Relaxed structures: Fm-3m Ag(111) on R-3c AlF3(01-12)

10 cells of Ag(111) on 3 of AlF3(01-12), with [1-21] along [01-1-1]; the film is strained by −0.1% and −0.3% in the plane and +0.3% along its normal. The learned potential PET-MAD placed the film on the substrate, for up to three pairs of terminations. DFT then relaxed up to 6 Å on each side of the interface, with the rest of the substrate held and the rest of the film rigid, and the same atoms of each slab alone.

The strained slab of Fm-3m Ag(111) alone (Ag50), relaxed in r2SCAN+rVV10:
50
Lattice="0 4.9969 0 -14.3854 0 0 0 0 23.04" pbc="T T F"
Ag -11.717 1.216 6.843
Ag -8.839 1.216 6.843
Ag -5.962 1.217 6.842
Ag -3.086 1.216 6.842
Ag -0.209 1.216 6.843
Ag -13.156 3.714 6.842
Ag -10.278 3.714 6.843
Ag -7.401 3.716 6.842
Ag -4.524 3.715 6.842
Ag -1.648 3.715 6.842
Ag -13.155 2.046 9.181
Ag -10.279 2.046 9.181
Ag -7.401 2.047 9.18
Ag -4.524 2.048 9.181
Ag -1.647 2.047 9.181
Ag -11.717 4.544 9.181
Ag -8.839 4.545 9.182
Ag -5.962 4.546 9.181
Ag -3.085 4.546 9.181
Ag -0.208 4.544 9.181
Ag -13.156 0.379 11.521
Ag -10.279 0.379 11.521
Ag -7.402 0.379 11.521
Ag -4.525 0.379 11.521
Ag -1.648 0.379 11.521
Ag -11.717 2.877 11.521
Ag -8.84 2.877 11.521
Ag -5.963 2.877 11.521
Ag -3.086 2.877 11.521
Ag -0.209 2.877 11.521
Ag -11.716 1.216 13.876
Ag -8.839 1.216 13.876
Ag -5.962 1.216 13.876
Ag -3.085 1.216 13.876
Ag -0.208 1.216 13.876
Ag -13.155 3.715 13.876
Ag -10.278 3.715 13.876
Ag -7.401 3.715 13.876
Ag -4.524 3.715 13.876
Ag -1.647 3.715 13.876
Ag -13.155 2.047 16.241
Ag -10.278 2.047 16.241
Ag -7.401 2.047 16.241
Ag -4.523 2.047 16.241
Ag -1.646 2.047 16.241
Ag -11.716 4.546 16.241
Ag -8.839 4.546 16.241
Ag -5.962 4.546 16.241
Ag -3.085 4.546 16.241
Ag -0.208 4.546 16.241
